Relaxed point defects in NaYCa2Te4 (P2/m)

Each is one defect in a periodic cell, named by the atoms that it adds and removes. Nearby atoms may have rearranged, and its site needn't be the most stable one. Unless it was free, the lattice is the bulk crystal's, which may come from another functional.

Na in place of one Te atom (Ca12Na7Te23Y6, charge +1), loosely relaxed in r2SCAN+rVV10:
48
Lattice="2.5197 8.9146 -7.2338 -7.7175 8.9146 -0.0598 5.1978 8.9146 7.2936" pbc="T T T"
Te -0.008 13.365 -5.472
Te -3.829 15.643 -5.449
Ca -2.658 22.141 -3.726
Ca 1.28 6.693 -3.585
Ca -2.594 13.401 -3.631
Ca 1.291 15.604 -3.576
Ca -2.586 17.871 -3.631
Ca 1.242 11.138 -3.484
Te -1.4 6.814 -1.868
Te 6.285 15.446 -1.854
Te -1.314 11.149 -1.834
Te -1.345 15.616 -1.8
Te -1.353 20.051 -1.797
Te 2.614 8.915 -1.709
Te -5.152 8.976 -1.69
Te -5.13 13.333 -1.697
Te 2.601 13.356 -1.713
Te 2.62 17.839 -1.7
Na -0.15 26.288 -0.184
Na -0.111 4.864 -0.146
Y -3.84 6.7 -0.002
Y -3.634 11.152 -0.025
Na 0.029 13.394 0.035
Y -3.824 15.605 0.002
Na 0.016 17.828 0.015
Na 0.001 22.295 -0.001
Na 0.043 8.912 0.056
Y 3.883 11.145 0.072
Y 3.86 15.591 0.052
Y 3.862 20.071 0.063
Na 0.767 2.171 0.892
Te 1.373 6.666 1.833
Te -2.565 8.916 1.775
Te -2.566 13.373 1.771
Te 5.153 13.386 1.827
Te 1.364 15.6 1.834
Te -2.561 17.835 1.774
Te 5.183 17.85 1.807
Te 1.352 20.103 1.813
Te 1.385 11.147 1.863
Ca -1.235 15.604 3.639
Ca 2.556 17.877 3.605
Ca -1.232 20.074 3.638
Ca 2.625 8.913 3.68
Ca -1.238 11.147 3.667
Ca 2.631 13.376 3.684
Te 0.099 13.39 5.53
Te 3.931 11.142 5.595

Na in place of one Te atom (Ca12Na7Te23Y6, charge +3), relaxed in r2SCAN+rVV10:
48
Lattice="2.5197 8.9146 -7.2338 -7.7175 8.9146 -0.0598 5.1978 8.9146 7.2936" pbc="T T T"
Te -0.026 8.965 -5.464
Te 0.007 13.345 -5.458
Te -3.83 15.663 -5.391
Ca 1.226 6.689 -3.575
Ca -2.605 13.383 -3.64
Ca 1.231 11.12 -3.513
Ca 1.286 15.583 -3.542
Ca -2.534 22.356 -3.521
Ca -2.451 17.598 -3.411
Te -1.468 6.874 -1.893
Te -1.211 11.131 -1.88
Te -1.406 20.033 -1.86
Te 6.333 15.557 -1.775
Te 2.625 8.896 -1.734
Te 2.614 13.325 -1.742
Te -1.294 15.449 -1.677
Te 2.608 17.832 -1.692
Te -5.171 9.061 -1.594
Te -5.134 13.258 -1.617
Na -0.23 5.013 -0.163
Y -3.391 11.131 -0.134
Na -0.177 26.286 -0.051
Y -3.859 6.699 0.016
Y -3.827 15.583 0.043
Na 0 17.838 0.008
Na -0.018 22.297 -0.005
Na 0.91 2.311 0.1
Na 0.063 8.872 0.082
Y 3.858 11.129 0.086
Na 0.087 13.332 0.119
Y 3.836 15.606 0.071
Y 3.837 20.08 0.055
Te -2.607 8.933 1.802
Te -2.61 13.316 1.799
Te 5.129 13.394 1.811
Te 1.336 15.622 1.824
Te -2.577 17.814 1.77
Te 1.325 20.129 1.796
Te 1.365 6.589 1.86
Te 1.367 11.119 1.864
Ca 2.507 17.9 3.566
Ca -1.268 20.082 3.564
Ca 2.601 8.91 3.671
Ca -1.221 11.139 3.693
Ca 2.589 13.407 3.657
Ca -1.24 15.619 3.655
Te 3.862 11.171 5.532
Te 0.077 13.413 5.543

Na in place of one Te atom (Ca12Na7Te23Y6, charge +2, atomic moments summing to 0.2 μB), loosely relaxed in r2SCAN+rVV10:
48
Lattice="2.5197 8.9146 -7.2338 -7.7175 8.9146 -0.0598 5.1978 8.9146 7.2936" pbc="T T T"
Te -0.013 13.365 -5.459
Te -3.839 15.645 -5.419
Ca -2.612 22.221 -3.65
Ca 1.246 6.685 -3.572
Ca 1.281 11.125 -3.553
Ca -2.606 13.393 -3.626
Ca 1.285 15.597 -3.553
Ca -2.533 17.75 -3.534
Te -1.437 6.843 -1.878
Te -1.228 11.144 -1.875
Te 6.3 15.482 -1.828
Te -1.376 20.041 -1.824
Te 2.61 8.905 -1.723
Te 2.601 13.337 -1.736
Te -1.33 15.548 -1.748
Te 2.613 17.837 -1.692
Te -5.165 9.024 -1.632
Te -5.144 13.28 -1.632
Na -0.18 4.965 -0.128
Y -3.472 11.14 -0.096
Na -0.18 26.26 -0.112
Y -3.857 6.702 0.006
Y -3.831 15.598 0.023
Na 0.007 17.833 0.016
Na -0.013 22.287 -0.006
Na 0.054 8.904 0.069
Y 3.867 11.137 0.075
Na 0.064 13.372 0.071
Y 3.842 15.589 0.053
Y 3.848 20.076 0.064
Na 0.878 2.256 0.467
Te -2.579 8.921 1.791
Te -2.577 13.35 1.784
Te 5.139 13.386 1.821
Te 1.349 15.609 1.832
Te -2.571 17.828 1.776
Te 5.167 17.853 1.816
Te 1.337 20.116 1.813
Te 1.367 6.645 1.852
Te 1.379 11.136 1.87
Ca -1.24 15.611 3.649
Ca 2.529 17.886 3.588
Ca -1.25 20.077 3.614
Ca 2.616 8.917 3.687
Ca -1.229 11.144 3.684
Ca 2.611 13.389 3.677
Te 0.087 13.401 5.537
Te 3.912 11.159 5.586

Na in place of one Y atom (Ca12Na7Te24Y5, charge -2), relaxed in r2SCAN+rVV10:
48
Lattice="2.5197 8.9146 -7.2338 -7.7175 8.9146 -0.0598 5.1978 8.9146 7.2936" pbc="T T T"
Te -0.086 13.376 -5.531
Te -3.836 15.592 -5.492
Te 3.803 11.145 -5.363
Ca -2.604 17.86 -3.685
Ca 1.277 6.708 -3.617
Ca -2.589 8.946 -3.613
Ca 1.263 11.146 -3.62
Ca -2.588 13.346 -3.614
Ca 1.252 15.583 -3.623
Te -1.277 11.146 -1.88
Te -5.158 13.453 -1.859
Te -1.346 6.68 -1.818
Te -1.352 15.613 -1.812
Te -1.34 20.062 -1.803
Te 2.611 8.915 -1.709
Te 2.603 13.382 -1.717
Te 6.35 15.603 -1.745
Te 2.592 17.836 -1.745
Na 0.049 4.429 0.019
Y -3.857 6.757 -0.037
Na -7.662 8.948 -0.042
Na -0.045 8.958 -0.025
Na -3.861 11.145 -0.034
Y 3.871 11.134 0.027
Na -0.048 13.341 -0.025
Y -3.853 15.534 -0.032
Y 3.861 15.602 0.025
Na 0.002 17.819 0.002
Y 3.855 20.072 0.023
Na 0.002 22.301 -0.007
Te -2.587 17.849 1.737
Te 1.354 6.7 1.812
Te -2.554 8.838 1.792
Te 1.367 11.147 1.81
Te -2.555 13.44 1.792
Te 5.133 13.371 1.8
Te 1.373 15.601 1.799
Te 5.12 17.823 1.77
Te 1.348 20.059 1.794
Ca -5.123 13.346 3.547
Ca 2.605 8.91 3.643
Ca -1.294 11.144 3.552
Ca 2.601 13.382 3.646
Ca -1.256 15.602 3.614
Ca -1.215 20.061 3.675
Te 0.042 17.764 5.436
Te 3.842 11.144 5.476
Te 0.074 13.355 5.492

Ca in place of one Te atom (Ca13Na6Te23Y6, charge +2), loosely relaxed in r2SCAN+rVV10:
48
Lattice="2.5197 8.9146 -7.2338 -7.7175 8.9146 -0.0598 5.1978 8.9146 7.2936" pbc="T T T"
Te 0.037 8.972 -5.525
Te 0.021 13.346 -5.48
Te -3.819 15.628 -5.406
Ca -2.684 22.067 -3.767
Ca 1.254 6.707 -3.576
Ca -2.598 13.384 -3.606
Ca -2.567 17.847 -3.594
Ca 1.29 11.13 -3.475
Ca 1.288 15.588 -3.547
Te -1.463 6.89 -1.917
Te -1.275 11.145 -1.871
Te 6.228 15.385 -1.937
Te -1.357 15.585 -1.785
Te -1.359 20.039 -1.795
Te 2.615 8.897 -1.701
Te 2.601 13.346 -1.712
Te 2.622 17.85 -1.697
Te -5.214 9.04 -1.606
Te -5.19 13.257 -1.602
Na -0.197 25.982 -0.183
Na -0.176 5.113 -0.142
Y -3.846 6.705 0.016
Y -3.478 11.146 0.012
Na 0.047 13.403 0.042
Y -3.826 15.6 0.022
Y 3.845 15.594 0.03
Na -0.001 17.829 0.001
Na -0.024 22.276 -0.034
Na 0.063 8.933 0.072
Y 3.876 11.144 0.075
Y 3.831 20.089 0.058
Ca 0.746 2.129 0.521
Te -2.542 8.89 1.805
Te -2.542 13.378 1.79
Te 5.147 13.412 1.82
Te 1.352 15.644 1.82
Te -2.568 17.837 1.777
Te 1.341 20.134 1.797
Te 1.37 6.655 1.85
Te 1.383 11.162 1.871
Ca 2.599 13.432 3.642
Ca -1.248 15.613 3.63
Ca 2.535 17.927 3.568
Ca -1.235 20.09 3.571
Ca 2.603 8.901 3.654
Ca -1.232 11.151 3.688
Te 3.892 11.171 5.528
Te 0.096 13.419 5.531

Ca in place of one Te atom (Ca13Na6Te23Y6, charge +4), loosely relaxed in r2SCAN+rVV10:
48
Lattice="2.5197 8.9146 -7.2338 -7.7175 8.9146 -0.0598 5.1978 8.9146 7.2936" pbc="T T T"
Te 0.171 9.063 -5.555
Te 0.178 13.264 -5.516
Te -3.726 15.494 -5.262
Ca 1.227 6.696 -3.58
Ca -2.512 13.289 -3.57
Ca 1.3 15.569 -3.518
Ca -2.54 22.321 -3.528
Ca 1.227 11.115 -3.386
Ca -2.441 17.567 -3.379
Te -1.523 6.924 -1.963
Te -1.414 20.017 -1.868
Te -1.245 11.077 -1.82
Te 2.624 8.86 -1.713
Te 2.626 13.34 -1.719
Te -1.289 15.415 -1.657
Te 2.616 17.85 -1.706
Te -5.292 9.099 -1.476
Te -5.242 13.179 -1.509
Na -0.143 5.333 -0.155
Na -0.043 22.245 -0.053
Y -3.837 6.681 0.032
Y -3.419 11.111 -0.045
Y 3.864 15.639 0.031
Na -0.01 17.871 -0.027
Y 3.824 20.108 -0.004
Na 0.067 8.895 0.108
Y 3.854 11.133 0.086
Na 0.094 13.355 0.127
Y -3.819 15.573 0.065
Na -0.021 25.824 0.085
Ca 0.465 2.251 0.181
Te -2.59 8.891 1.833
Te 1.35 11.149 1.831
Te -2.592 13.321 1.817
Te 5.134 13.436 1.788
Te 1.339 15.72 1.767
Te -2.568 17.825 1.757
Te 1.362 20.153 1.781
Te 1.397 6.62 1.906
Ca 2.521 13.509 3.548
Ca 2.548 17.95 3.511
Ca -1.253 20.104 3.487
Ca 2.577 8.924 3.615
Ca -1.243 15.642 3.627
Ca -1.217 11.145 3.692
Te 3.754 11.267 5.3
Te 3.794 6.662 5.39
Te 0.069 13.458 5.531

Ca in place of one Te atom (Ca13Na6Te23Y6, charge +3, atomic moments summing to 0.2 μB), loosely relaxed in r2SCAN+rVV10:
48
Lattice="2.5197 8.9146 -7.2338 -7.7175 8.9146 -0.0598 5.1978 8.9146 7.2936" pbc="T T T"
Te 0.089 9.01 -5.539
Te 0.06 13.325 -5.485
Te -3.792 15.589 -5.345
Ca -2.64 22.152 -3.687
Ca 1.23 6.715 -3.58
Ca -2.577 13.355 -3.596
Ca 1.276 11.128 -3.463
Ca 1.284 15.583 -3.53
Ca -2.511 17.725 -3.492
Te -1.492 6.916 -1.935
Te -1.251 11.13 -1.861
Te 6.255 15.441 -1.914
Te -1.378 20.032 -1.82
Te 2.615 8.885 -1.705
Te 2.607 13.343 -1.716
Te -1.339 15.512 -1.727
Te 2.619 17.853 -1.699
Te -5.241 9.066 -1.563
Te -5.214 13.216 -1.56
Na -0.202 5.184 -0.161
Na -0.14 25.908 -0.082
Y -3.849 6.7 0.026
Y -3.435 11.128 -0.025
Y -3.833 15.587 0.044
Y 3.852 15.609 0.024
Na -0.008 17.845 -0.009
Y 3.832 20.101 0.035
Na -0.028 22.264 -0.038
Na 0.063 8.919 0.083
Y 3.868 11.142 0.079
Na 0.066 13.381 0.083
Ca 0.689 2.187 0.328
Te -2.564 8.896 1.818
Te -2.567 13.35 1.799
Te 5.142 13.427 1.807
Te 1.346 15.678 1.795
Te -2.574 17.827 1.766
Te 1.347 20.144 1.787
Te 1.361 6.629 1.863
Te 1.372 11.158 1.855
Ca 2.539 17.942 3.537
Ca -1.248 20.095 3.523
Ca 2.587 8.904 3.635
Ca 2.571 13.465 3.603
Ca -1.252 15.617 3.62
Ca -1.223 11.151 3.692
Te 3.841 11.209 5.439
Te 0.087 13.437 5.529

Ca in place of one Na atom (Ca13Na5Te24Y6, charge +1), relaxed in r2SCAN+rVV10:
48
Lattice="2.5197 8.9146 -7.2338 -7.7175 8.9146 -0.0598 5.1978 8.9146 7.2936" pbc="T T T"
Te -0.073 13.366 -5.498
Te -3.852 15.606 -5.497
Ca -2.594 8.918 -3.651
Ca 1.254 6.671 -3.586
Ca 1.248 11.158 -3.586
Ca -2.593 13.368 -3.635
Ca 1.261 15.606 -3.618
Ca -2.58 17.828 -3.624
Te -1.359 6.692 -1.815
Te -5.118 8.915 -1.805
Te -1.357 11.136 -1.805
Te -5.128 13.359 -1.792
Te -1.35 15.594 -1.812
Te -1.357 20.07 -1.814
Te 2.59 8.922 -1.738
Te 2.6 13.372 -1.737
Te 6.383 15.61 -1.74
Te 2.6 17.833 -1.732
Ca -7.716 8.915 -0.061
Na -0.003 4.493 0.003
Y -3.819 6.67 -0.027
Na 0.01 8.912 0.01
Y 3.866 11.139 0.036
Y -3.821 11.16 -0.031
Na 0.002 13.372 0
Y -3.854 15.606 -0.032
Y 3.831 15.59 0.032
Na -0.003 17.835 -0.011
Y 3.829 20.074 0.028
Na 0.006 22.256 -0.004
Te -2.596 8.916 1.724
Te -6.372 11.136 1.735
Te -2.594 13.366 1.735
Te -2.582 17.832 1.737
Te 1.359 6.675 1.816
Te 1.361 11.151 1.807
Te 5.135 13.382 1.79
Te 1.359 15.61 1.808
Te 5.13 17.833 1.807
Te 1.363 20.057 1.812
Ca 2.591 8.917 3.621
Ca -1.257 11.139 3.614
Ca -5.113 13.373 3.586
Ca 2.603 13.379 3.63
Ca -1.248 15.59 3.578
Ca -1.245 20.075 3.58
Te 3.863 11.141 5.49
Te 0.079 13.385 5.494

Y in place of one Te atom (Ca12Na6Te23Y7, charge +1, atomic moments summing to 1 μB), relaxed in r2SCAN+rVV10:
48
Lattice="2.5197 8.9146 -7.2338 -7.7175 8.9146 -0.0598 5.1978 8.9146 7.2936" pbc="T T T"
Na 2.453 8.919 -7.185
Te -0.116 13.348 -5.413
Te -3.856 15.594 -5.421
Te -3.868 20.075 -5.432
Ca -2.07 17.832 -3.934
Ca 1.302 6.653 -3.656
Ca 1.305 11.158 -3.637
Ca -2.629 13.341 -3.569
Ca 5.041 13.423 -3.555
Ca 1.199 15.506 -3.445
Te 3.142 8.919 -2.072
Te -5.184 13.409 -1.765
Te -1.352 20.116 -1.765
Te -5.214 8.922 -1.746
Te 2.552 13.332 -1.653
Te -1.343 15.554 -1.748
Te 6.281 15.613 -1.7
Te 2.525 17.828 -1.652
Te -1.369 6.788 -1.624
Te -1.362 11.013 -1.597
Na 0.707 8.902 -0.964
Y -3.849 15.619 -0.054
Na -0.066 4.414 0.049
Y -4.001 6.675 0.045
Y 3.887 11.106 0.015
Y -4.003 11.172 0.04
Na -0.052 13.401 0.1
Y 3.802 15.615 0.097
Na -0.05 17.837 0.083
Y 3.8 20.062 0.101
Na -0.026 22.304 0.06
Y -1.273 8.904 0.932
Te 1.147 6.846 1.731
Te 1.166 10.991 1.735
Te -2.687 13.428 1.779
Te -2.675 17.833 1.785
Te 5.05 13.349 1.855
Te 1.307 15.584 1.894
Te 5.08 17.821 1.9
Te 1.307 20.062 1.896
Ca 2.514 8.919 3.716
Ca 2.517 13.344 3.685
Ca -1.33 15.614 3.683
Ca 2.505 17.825 3.712
Ca -1.318 20.048 3.682
Ca -1.338 11.241 3.752
Te 3.766 11.157 5.519
Te 0.046 13.375 5.543

Y in place of one Te atom (Ca12Na6Te23Y7, charge +3), loosely relaxed in r2SCAN+rVV10:
48
Lattice="2.5197 8.9146 -7.2338 -7.7175 8.9146 -0.0598 5.1978 8.9146 7.2936" pbc="T T T"
Na 2.475 8.921 -7.178
Te -0.101 13.447 -5.418
Te -3.815 15.627 -5.396
Te -3.807 20.035 -5.388
Ca 1.393 11.398 -3.68
Ca 1.416 6.398 -3.642
Ca -2.604 13.362 -3.559
Ca -2.537 17.821 -3.589
Ca 1.162 15.639 -3.463
Ca 5.109 13.367 -3.444
Na -0.058 8.904 -2.744
Te -5.176 8.925 -1.671
Te -5.109 13.304 -1.657
Te -1.402 15.605 -1.712
Te 6.313 15.6 -1.651
Te -1.403 20.026 -1.709
Te -1.35 6.692 -1.615
Te 2.513 8.882 -1.567
Te -1.346 11.129 -1.615
Te 2.544 13.384 -1.63
Te 2.52 17.851 -1.645
Na -0.015 4.369 0.081
Y -3.924 6.722 0.07
Y -3.886 11.092 0.114
Y 3.863 11.139 0.116
Na -0.045 13.429 0.107
Y -3.835 15.554 0.082
Y 3.804 15.616 0.1
Na -0.045 17.829 0.128
Y 3.794 20.105 0.094
Na -0.055 22.318 0.052
Y -0.187 8.904 0.41
Te -2.632 13.337 1.848
Te -2.662 17.815 1.833
Te 5.088 17.859 1.788
Te 1.252 6.691 1.919
Te 1.253 11.113 1.91
Te 5.051 13.347 1.87
Te 1.289 15.55 1.888
Te 1.275 20.141 1.876
Ca 2.307 17.852 3.577
Ca 2.556 13.389 3.748
Ca -1.329 15.604 3.714
Ca -1.332 20.031 3.714
Ca 2.575 8.915 3.81
Ca -1.352 11.157 3.777
Te 3.787 11.177 5.566
Te 0.043 13.422 5.583

Y in place of one Te atom (Ca12Na6Te23Y7, charge +5), relaxed in r2SCAN+rVV10:
48
Lattice="2.5197 8.9146 -7.2338 -7.7175 8.9146 -0.0598 5.1978 8.9146 7.2936" pbc="T T T"
Te 0.383 9.163 -5.666
Te 0.307 13.18 -5.58
Te -3.661 15.39 -5.19
Ca 1.256 6.688 -3.557
Ca -2.564 22.311 -3.575
Ca -2.451 13.235 -3.521
Ca 1.296 15.573 -3.516
Ca -2.451 17.556 -3.378
Ca 1.226 11.114 -3.279
Te -1.55 6.948 -1.992
Te -1.423 20.02 -1.906
Te -1.292 11.027 -1.781
Te 2.626 8.846 -1.689
Te 2.629 13.361 -1.709
Te -1.301 15.404 -1.651
Te 2.622 17.872 -1.721
Te -5.452 9.132 -1.361
Te -5.38 13.101 -1.385
Na -0.117 5.462 -0.143
Na -0.032 17.897 -0.078
Na -0.059 22.182 -0.113
Y -3.837 6.686 0.039
Y -3.471 11.098 0.011
Y 3.894 15.635 -0.031
Y 3.756 20.135 -0.043
Y 0.115 2.144 0.1
Na 0.075 8.922 0.135
Y 3.872 11.149 0.083
Na 0.086 13.365 0.115
Y -3.828 15.571 0.08
Na 0.037 25.522 0.122
Te 1.35 15.793 1.704
Te -2.558 17.847 1.746
Te -2.591 8.868 1.836
Te 1.36 11.186 1.821
Te -2.588 13.328 1.805
Te 5.163 13.474 1.78
Te 1.379 20.164 1.785
Te 1.398 6.668 1.924
Ca 2.489 13.604 3.46
Ca 2.587 17.965 3.472
Ca -1.231 20.119 3.47
Ca 2.568 8.929 3.576
Ca -1.25 15.661 3.588
Ca -1.22 11.155 3.66
Te 3.687 11.339 5.175
Te 3.782 6.665 5.321
Te 0.068 13.489 5.506

Y in place of one Te atom (Ca12Na6Te23Y7, charge +2, atomic moments summing to 0.5 μB), relaxed in r2SCAN+rVV10:
48
Lattice="2.5197 8.9146 -7.2338 -7.7175 8.9146 -0.0598 5.1978 8.9146 7.2936" pbc="T T T"
Te -0.111 8.923 -5.376
Te -0.109 13.445 -5.406
Te -3.837 15.612 -5.434
Ca -2.108 17.845 -3.903
Ca 1.309 6.652 -3.676
Ca 1.315 11.189 -3.65
Ca -2.628 13.355 -3.575
Ca 5.051 13.409 -3.552
Ca 1.248 15.523 -3.361
Te 3.137 8.911 -2.058
Te -5.239 8.92 -1.766
Te -5.196 13.416 -1.773
Te -1.336 15.562 -1.751
Te -1.343 20.103 -1.764
Te 6.284 15.599 -1.7
Te -1.388 6.8 -1.603
Te -1.395 11.017 -1.581
Te 2.564 13.316 -1.638
Te 2.544 17.845 -1.618
Na 0.662 8.919 -1.08
Y -3.835 15.61 -0.05
Na -0.071 4.411 0.045
Y -4.044 6.663 -0.032
Y 3.901 11.095 0.014
Y -4.05 11.188 -0.022
Na -0.05 13.401 0.098
Y 3.812 15.608 0.112
Na -0.045 17.836 0.094
Na 7.635 17.835 0.102
Y 3.819 20.072 0.128
Na -0.029 22.303 0.065
Y -1.177 8.887 0.96
Te 1.141 6.846 1.734
Te 1.14 10.963 1.735
Te -6.381 11.15 1.787
Te -2.687 13.359 1.77
Te -2.681 17.817 1.783
Te 5.05 13.345 1.856
Te 1.308 15.573 1.897
Te 1.314 20.073 1.898
Ca 2.524 8.913 3.734
Ca 2.524 13.347 3.691
Ca -1.345 15.591 3.659
Ca 2.496 17.825 3.702
Ca -1.332 20.048 3.661
Ca -1.315 11.223 3.813
Te 3.765 11.163 5.524
Te 0.043 13.372 5.541

Y in place of one Te atom (Ca12Na6Te23Y7, charge +4, atomic moments summing to 0.3 μB), loosely relaxed in r2SCAN+rVV10:
48
Lattice="2.5197 8.9146 -7.2338 -7.7175 8.9146 -0.0598 5.1978 8.9146 7.2936" pbc="T T T"
Na 2.471 8.925 -7.196
Te -0.103 13.467 -5.426
Te -3.796 15.644 -5.408
Te -3.794 20.026 -5.391
Ca 1.401 6.433 -3.705
Ca 1.39 11.404 -3.704
Ca -2.603 13.365 -3.566
Ca -2.63 17.818 -3.526
Ca 5.12 13.355 -3.431
Ca 1.206 15.556 -3.387
Na -0.076 8.916 -2.756
Te -5.166 8.932 -1.655
Te -5.145 13.371 -1.695
Te -1.402 15.612 -1.719
Te 2.51 17.842 -1.652
Te -1.396 20.001 -1.713
Te -1.359 6.715 -1.583
Te 2.508 8.882 -1.561
Te -1.357 11.122 -1.577
Te 2.554 13.348 -1.611
Te 6.316 15.589 -1.644
Y -3.98 6.634 -0.006
Y -3.963 11.217 0.017
Na -0.024 4.371 0.081
Y 3.885 11.141 0.136
Na -0.045 13.436 0.113
Y -3.815 15.556 0.103
Y 3.801 15.607 0.101
Na -0.036 17.824 0.144
Y 3.797 20.082 0.102
Na -0.064 22.308 0.056
Y -0.037 8.901 0.362
Te -2.635 13.317 1.842
Te -2.658 17.812 1.842
Te 5.098 17.85 1.785
Te 1.255 6.681 1.935
Te 1.256 11.116 1.927
Te 5.052 13.345 1.871
Te 1.29 15.543 1.895
Te 1.277 20.146 1.875
Ca 2.299 17.854 3.571
Ca -1.336 15.611 3.709
Ca -1.339 20.036 3.709
Ca 2.584 8.911 3.828
Ca -1.328 11.191 3.816
Ca 2.573 13.398 3.756
Te 3.786 11.184 5.571
Te 0.028 13.397 5.566

Y in place of one Na atom (Ca12Na5Te24Y7, charge +2), loosely relaxed in r2SCAN+rVV10:
48
Lattice="2.5197 8.9146 -7.2338 -7.7175 8.9146 -0.0598 5.1978 8.9146 7.2936" pbc="T T T"
Te -0.077 13.362 -5.494
Te -3.887 15.64 -5.527
Ca 1.244 6.662 -3.559
Ca -2.596 8.916 -3.648
Ca 1.24 11.167 -3.558
Ca -2.599 13.368 -3.629
Ca 1.26 15.611 -3.614
Ca -2.577 17.827 -3.607
Te -1.358 6.693 -1.817
Te -5.156 8.913 -1.798
Te -1.359 11.131 -1.814
Te -5.134 13.355 -1.794
Te -1.357 15.588 -1.82
Te -1.356 20.077 -1.826
Te 2.583 8.92 -1.743
Te 2.607 13.377 -1.741
Te 6.415 15.647 -1.714
Te 2.612 17.831 -1.728
Y -7.714 8.917 -0.062
Na 0.002 4.519 0.013
Y -3.797 6.661 -0.033
Na 0.015 8.919 0.023
Y 3.865 11.135 0.035
Y -3.802 11.166 -0.038
Na 0.002 13.372 -0.001
Y -3.858 15.611 -0.039
Y 3.808 15.578 0.034
Na -0.006 17.829 -0.026
Y 3.806 20.086 0.027
Na 0.004 22.233 -0.016
Te -2.604 8.914 1.726
Te -6.409 11.1 1.711
Te -2.601 13.368 1.738
Te -2.573 17.826 1.741
Te 1.363 6.671 1.825
Te 1.365 11.16 1.818
Te 5.14 13.39 1.791
Te 1.367 15.614 1.811
Te 5.161 17.832 1.795
Te 1.366 20.055 1.813
Ca 2.585 8.92 3.606
Ca -1.253 11.134 3.613
Ca -5.116 13.373 3.586
Ca 2.606 13.379 3.628
Ca -1.232 15.578 3.556
Ca -1.235 20.084 3.557
Te 3.896 11.11 5.523
Te 0.084 13.385 5.491

Y in place of one Ca atom (Ca23Na12Te48Y13, charge +1), relaxed in r2SCAN+rVV10:
96
Lattice="5.0394 0 -14.4676 -15.435 0 -0.1195 -7.7175 13.372 -0.0598" pbc="T T T"
Na -10.397 4.448 -14.584
Na -2.675 -0.001 -14.525
Na -2.679 8.923 -14.525
Te -5.296 -0.001 -12.754
Te -5.267 4.448 -12.788
Te -12.979 4.457 -12.85
Te -9.039 6.673 -12.783
Te -12.985 8.922 -12.849
Te -5.261 8.915 -12.791
Te -9.037 11.141 -12.785
Te -16.736 11.196 -12.798
Te 2.455 0 -12.726
Te -9.018 2.176 -12.737
Te -1.32 2.228 -12.725
Te -1.323 6.696 -12.724
Ca -11.697 2.242 -10.962
Ca -11.655 6.685 -10.97
Ca -15.514 8.893 -11.001
Ca -11.613 11.128 -10.978
Y -7.796 0 -10.94
Ca -0.079 -0.001 -10.881
Ca -3.896 2.241 -10.917
Ca -7.796 4.477 -10.939
Ca -0.079 4.461 -10.881
Ca -3.937 6.685 -10.91
Ca -7.796 8.909 -10.941
Ca -3.979 11.129 -10.904
Te -14.271 6.698 -9.158
Te -14.292 11.194 -9.205
Te -10.296 -0.001 -9.127
Te -6.574 2.175 -9.141
Te -10.326 4.448 -9.091
Te -6.552 6.674 -9.097
Te -10.331 8.913 -9.09
Te -6.555 11.142 -9.096
Te -10.33 13.37 -9.095
Te 1.162 2.229 -9.035
Te -2.613 4.456 -9.03
Te -2.609 8.922 -9.033
Na -12.92 4.464 -7.355
Na -12.912 8.923 -7.356
Y -16.798 11.13 -7.353
Y -9.081 2.241 -7.293
Y -1.34 2.226 -7.259
Na -5.194 4.447 -7.295
Y -9.061 6.688 -7.321
Y -1.344 6.682 -7.262
Na -5.199 8.908 -7.294
Y -9.057 11.144 -7.319
Na -12.891 13.365 -7.336
Na 2.517 -0.001 -7.237
Te -7.784 -0.001 -5.563
Te -7.781 4.447 -5.563
Te -15.503 4.458 -5.618
Te -15.499 8.924 -5.624
Te -7.784 8.913 -5.558
Te -19.283 11.15 -5.608
Te -0.066 -0.001 -5.496
Te -11.567 2.222 -5.548
Te -3.843 2.229 -5.49
Te -11.558 6.681 -5.545
Te -3.841 6.69 -5.485
Te -11.559 11.14 -5.549
Ca -18.033 8.91 -3.767
Ca -10.316 -0.001 -3.707
Ca -14.189 2.227 -3.736
Ca -6.444 2.227 -3.677
Ca -10.316 4.461 -3.707
Ca -14.175 6.685 -3.737
Ca -6.457 6.685 -3.677
Ca -10.315 8.91 -3.706
Ca -14.161 11.144 -3.737
Ca -6.471 11.144 -3.677
Ca -2.598 -0.001 -3.647
Ca -2.599 4.459 -3.648
Te -9.066 2.221 -1.866
Te -16.792 6.69 -1.928
Te -9.073 6.68 -1.868
Te -12.848 8.913 -1.855
Te -16.783 11.149 -1.925
Te -9.073 11.141 -1.863
Te -12.848 -0.001 -1.85
Te -5.131 -0.001 -1.798
Te -1.356 2.231 -1.804
Te -12.851 4.447 -1.85
Te -5.13 4.458 -1.796
Te -5.133 8.924 -1.79
Y -19.288 6.682 -0.152
Y -19.269 11.13 -0.18
Y -11.551 2.241 -0.12
Na -7.714 4.46 -0.059
Y -11.571 6.688 -0.092
Na -15.431 8.905 -0.118
Y -11.575 11.144 -0.095
Na -0.025 0.002 -0.016
Y -3.858 2.226 -0.034
